Relaxed crystal structures

GeSbTe (P-3m1), relaxed in r2SCAN+rVV10:
{"group": "P-3m1", "cell": {"a": 4.144, "c": 11.749}, "sites": [["Sb", "2d", "2/3", "1/3", 0.0678], ["Ge", "2c", 0, 0, 0.2438], ["Te", "2d", "1/3", "2/3", 0.3644]]}

SnSbTe (P3m1), relaxed in r2SCAN+rVV10:
{"group": "P3m1", "cell": {"a": 4.38, "c": 11.49}, "sites": [["Sb", "1a", 0, 0, 0], ["Sb", "1b", "1/3", "2/3", 0.1304], ["Sn", "1c", "2/3", "1/3", 0.3147], ["Te", "1a", 0, 0, 0.4534], ["Sn", "1b", "1/3", "2/3", 0.6511], ["Te", "1c", "2/3", "1/3", 0.7893]]}

SnSbSe (P3m1), relaxed in r2SCAN+rVV10:
{"group": "P3m1", "cell": {"a": 4.224, "c": 11.187}, "sites": [["Sb", "1a", 0, 0, 0], ["Sb", "1b", "1/3", "2/3", 0.14], ["Sn", "1c", "2/3", "1/3", 0.3384], ["Se", "1a", 0, 0, 0.4635], ["Sn", "1b", "1/3", "2/3", 0.6613], ["Se", "1c", "2/3", "1/3", 0.787]]}

PbSb2Te (R3m), relaxed in r2SCAN+rVV10:
{"group": "R3m", "cell": {"a": 4.402, "c": 23.534}, "sites": [["Sb", "3a", 0, 0, 0], ["Sb", "3a", 0, 0, 0.7296], ["Pb", "3a", 0, 0, 0.4963], ["Te", "3a", 0, 0, 0.2338]]}

SnGeSb2Te2 (P3m1), relaxed in r2SCAN+rVV10:
{"group": "P3m1", "cell": {"a": 4.279, "c": 11.448}, "sites": [["Sb", "1a", 0, 0, 0], ["Sb", "1b", "1/3", "2/3", 0.1347], ["Ge", "1c", "2/3", "1/3", 0.3082], ["Te", "1a", 0, 0, 0.4291], ["Sn", "1b", "1/3", "2/3", 0.6336], ["Te", "1c", "2/3", "1/3", 0.7753]]}

SnGeSb2Te2 (P3m1), relaxed in r2SCAN+rVV10:
{"group": "P3m1", "cell": {"a": 4.294, "c": 11.32}, "sites": [["Sb", "1a", 0, 0, 0], ["Sb", "1b", "1/3", "2/3", 0.1355], ["Sn", "1c", "2/3", "1/3", 0.3281], ["Te", "1a", 0, 0, 0.4713], ["Ge", "1b", "1/3", "2/3", 0.6576], ["Te", "1c", "2/3", "1/3", 0.7794]]}

Ge2SbTe2 (R3m), relaxed in r2SCAN+rVV10:
{"group": "R3m", "cell": {"a": 4.185, "c": 55.438}, "sites": [["Sb", "3a", 0, 0, 0], ["Sb", "3a", 0, 0, 0.6953], ["Ge", "3a", 0, 0, 0.3984], ["Te", "3a", 0, 0, 0.0908], ["Ge", "3a", 0, 0, 0.7962], ["Te", "3a", 0, 0, 0.4888], ["Ge", "3a", 0, 0, 0.1947], ["Te", "3a", 0, 0, 0.8872], ["Ge", "3a", 0, 0, 0.5933], ["Te", "3a", 0, 0, 0.2856]]}

Sn2SbAsTe2 (P3m1), relaxed in r2SCAN+rVV10:
{"group": "P3m1", "cell": {"a": 4.284, "c": 11.225}, "sites": [["Sb", "1a", 0, 0, 0], ["As", "1b", "1/3", "2/3", 0.1179], ["Sn", "1c", "2/3", "1/3", 0.2889], ["Te", "1a", 0, 0, 0.438], ["Sn", "1b", "1/3", "2/3", 0.6413], ["Te", "1c", "2/3", "1/3", 0.7895]]}

PbSnSb2Te2 (P3m1), relaxed in r2SCAN+rVV10:
{"group": "P3m1", "cell": {"a": 4.413, "c": 11.58}, "sites": [["Sb", "1a", 0, 0, 0], ["Sb", "1b", "1/3", "2/3", 0.1287], ["Sn", "1c", "2/3", "1/3", 0.3086], ["Te", "1a", 0, 0, 0.4458], ["Pb", "1b", "1/3", "2/3", 0.6539], ["Te", "1c", "2/3", "1/3", 0.7991]]}

Ge4SbTe4 (P3m1), relaxed in r2SCAN+rVV10:
{"group": "P3m1", "cell": {"a": 4.18, "c": 32.848}, "sites": [["Sb", "1a", 0, 0, 0], ["Sb", "1b", "1/3", "2/3", 0.0484], ["Ge", "1c", "2/3", "1/3", 0.1095], ["Te", "1a", 0, 0, 0.1532], ["Ge", "1b", "1/3", "2/3", 0.2181], ["Te", "1c", "2/3", "1/3", 0.262], ["Ge", "1a", 0, 0, 0.3277], ["Te", "1b", "1/3", "2/3", 0.3717], ["Ge", "1c", "2/3", "1/3", 0.4375], ["Te", "1a", 0, 0, 0.4815], ["Ge", "1b", "1/3", "2/3", 0.5474], ["Te", "1c", "2/3", "1/3", 0.5913], ["Ge", "1a", 0, 0, 0.6572], ["Te", "1b", "1/3", "2/3", 0.7011], ["Ge", "1c", "2/3", "1/3", 0.7671], ["Te", "1a", 0, 0, 0.8109], ["Ge", "1b", "1/3", "2/3", 0.877], ["Te", "1c", "2/3", "1/3", 0.9205]]}

Ge2SbAsSe2 (P3m1), relaxed in r2SCAN:
{"group": "P3m1", "cell": {"a": 3.905, "c": 11.607}, "sites": [["Sb", "1a", 0, 0, 0], ["As", "1b", "1/3", "2/3", 0.127], ["Ge", "1c", "2/3", "1/3", 0.3044], ["Se", "1a", 0, 0, 0.416], ["Ge", "1b", "1/3", "2/3", 0.6224], ["Se", "1c", "2/3", "1/3", 0.7351]]}

SbAs (P63mc), relaxed in r2SCAN:
{"group": "P6_3mc", "cell": {"a": 3.9, "c": 9.096}, "sites": [["Sb", "2a", 0, 0, 0], ["As", "2b", "1/3", "2/3", 0.1611]]}

SbAs3 (R3), relaxed in r2SCAN+rVV10:
{"group": "R3", "cell": {"a": 8.708, "c": 4.699}, "sites": [["Sb", "3a", 0, 0, 0.451], ["As", "9b", 0.3048, 0.1104, 0.1582]]}

Sn2SbTe2 (R3m), relaxed in r2SCAN+rVV10:
{"group": "R3m", "cell": {"a": 4.413, "c": 56.734}, "sites": [["Sb", "3a", 0, 0, 0], ["Sb", "3a", 0, 0, 0.6931], ["Sn", "3a", 0, 0, 0.3961], ["Te", "3a", 0, 0, 0.0912], ["Sn", "3a", 0, 0, 0.7962], ["Te", "3a", 0, 0, 0.4914], ["Sn", "3a", 0, 0, 0.1968], ["Te", "3a", 0, 0, 0.8919], ["Sn", "3a", 0, 0, 0.5976], ["Te", "3a", 0, 0, 0.2925]]}

Sn2SbTe2 (R3m), relaxed in r2SCAN:
{"group": "R3m", "cell": {"a": 4.43, "c": 58.12}, "sites": [["Sb", "3a", 0, 0, 0], ["Sb", "3a", 0, 0, 0.6923], ["Sn", "3a", 0, 0, 0.3959], ["Te", "3a", 0, 0, 0.09], ["Sn", "3a", 0, 0, 0.7959], ["Te", "3a", 0, 0, 0.4902], ["Sn", "3a", 0, 0, 0.1965], ["Te", "3a", 0, 0, 0.8907], ["Sn", "3a", 0, 0, 0.5973], ["Te", "3a", 0, 0, 0.2912]]}

Sn2SbTe2 (R3m), relaxed in r2SCAN+rVV10:
{"group": "R3m", "cell": {"a": 4.419, "c": 113.136}, "sites": [["Sb", "3a", 0, 0, 0], ["Sb", "3a", 0, 0, 0.3465], ["Sb", "3a", 0, 0, 0.699], ["Sb", "3a", 0, 0, 0.0455], ["Sn", "3a", 0, 0, 0.3969], ["Te", "3a", 0, 0, 0.7445], ["Sn", "3a", 0, 0, 0.0969], ["Te", "3a", 0, 0, 0.4446], ["Sn", "3a", 0, 0, 0.7971], ["Te", "3a", 0, 0, 0.1448], ["Sn", "3a", 0, 0, 0.4974], ["Te", "3a", 0, 0, 0.8451], ["Sn", "3a", 0, 0, 0.1976], ["Te", "3a", 0, 0, 0.5453], ["Sn", "3a", 0, 0, 0.8978], ["Te", "3a", 0, 0, 0.2455], ["Sn", "3a", 0, 0, 0.5981], ["Te", "3a", 0, 0, 0.9457], ["Sn", "3a", 0, 0, 0.2985], ["Te", "3a", 0, 0, 0.646]]}

Sn2SbTe2 (Pmn21), relaxed in r2SCAN+rVV10:
{"group": "Pmn2_1", "cell": {"a": 4.413, "b": 31.599, "c": 4.544}, "sites": [["Sb", "2a", 0, 0.049, 0.965], ["Sn", "2a", 0, 0.1504, -0.0394], ["Te", "2a", 0, 0.2494, 1.0252], ["Sn", "2a", 0, 0.3501, -0.006], ["Te", "2a", 0, 0.4499, 1.0334], ["Sn", "2a", 0, 0.5506, -0.0017], ["Te", "2a", 0, 0.6503, 1.0314], ["Sn", "2a", 0, 0.7518, -0.0128], ["Te", "2a", 0, 0.8501, 1.0144], ["Sb", "2a", 0, 0.9561, -0.1132]]}

Sn2SbTe2 (R-3m), relaxed in r2SCAN+rVV10:
{"group": "R-3m", "cell": {"a": 4.359, "c": 58.918}, "sites": [["Sb", "6c", 0, 0, 0.3461], ["Sn", "6c", 0, 0, 0.0483], ["Te", "6c", 0, 0, 0.7417], ["Sn", "6c", 0, 0, 0.4483], ["Te", "6c", 0, 0, 0.1412]]}
